Relaxed crystal structures

AgZn2InS4 (I-42m), relaxed in r2SCAN:
{"group": "I-42m", "cell": {"a": 5.588, "c": 11.236}, "sites": [["Ag", "2a", 0, 0, 0], ["Zn", "4d", 0, 0.5, 0.25], ["In", "2b", 0, 0, 0.5], ["S", "8i", 0.2455, 0.2455, 0.3637]]}

Zn3Al2S6 (R3), relaxed in r2SCAN:
{"group": "R3", "cell": {"a": 6.558, "c": 18.353}, "sites": [["Zn", "9b", 0.005, 0.3172, 0], ["Al", "3a", 0, 0, 0.1653], ["Al", "3a", 0, 0, 0.5019], ["S", "3a", 0, 0, 0.2898], ["S", "3a", 0, 0, 0.6268], ["S", "3a", 0, 0, 0.9505], ["S", "9b", 0.0148, 0.3352, 0.1276]]}

Zn3In2Se6 (R3), relaxed in r2SCAN:
{"group": "R3", "cell": {"a": 7.005, "c": 19.976}, "sites": [["Zn", "9b", 0.0027, 0.315, 0], ["In", "3a", 0, 0, 0.1629], ["In", "3a", 0, 0, 0.4972], ["Se", "3a", 0, 0, 0.2951], ["Se", "3a", 0, 0, 0.6283], ["Se", "3a", 0, 0, 0.9518], ["Se", "9b", 0.0328, 0.3657, 0.4559]]}

AgZn2InS4 (I-4), relaxed in r2SCAN:
{"group": "I-4", "cell": {"a": 5.608, "c": 11.125}, "sites": [["Zn", "2a", 0, 0, 0], ["In", "2b", 0, 0, 0.5], ["Zn", "2c", 0, 0.5, 0.25], ["Ag", "2d", 0, 0.5, 0.75], ["S", "8g", 0.2241, 0.2548, 0.1236]]}

Zn3Al2S6 (Cm), relaxed in r2SCAN:
{"group": "Cm", "cell": {"a": 6.548, "b": 11.361, "c": 6.479, "beta": 109.53}, "sites": [["Al", "4b", 0, 0.3343, 0], ["Zn", "2a", 0.474, 0, 0.4976], ["Zn", "4b", 0.5061, 0.3412, 0.5004], ["S", "2a", 0.1099, 0, 0.352], ["S", "4b", 0.1217, 0.3344, 0.3733], ["S", "2a", 0.6172, 0, 0.8813], ["S", "4b", 0.6336, 0.3264, 0.8831]]}
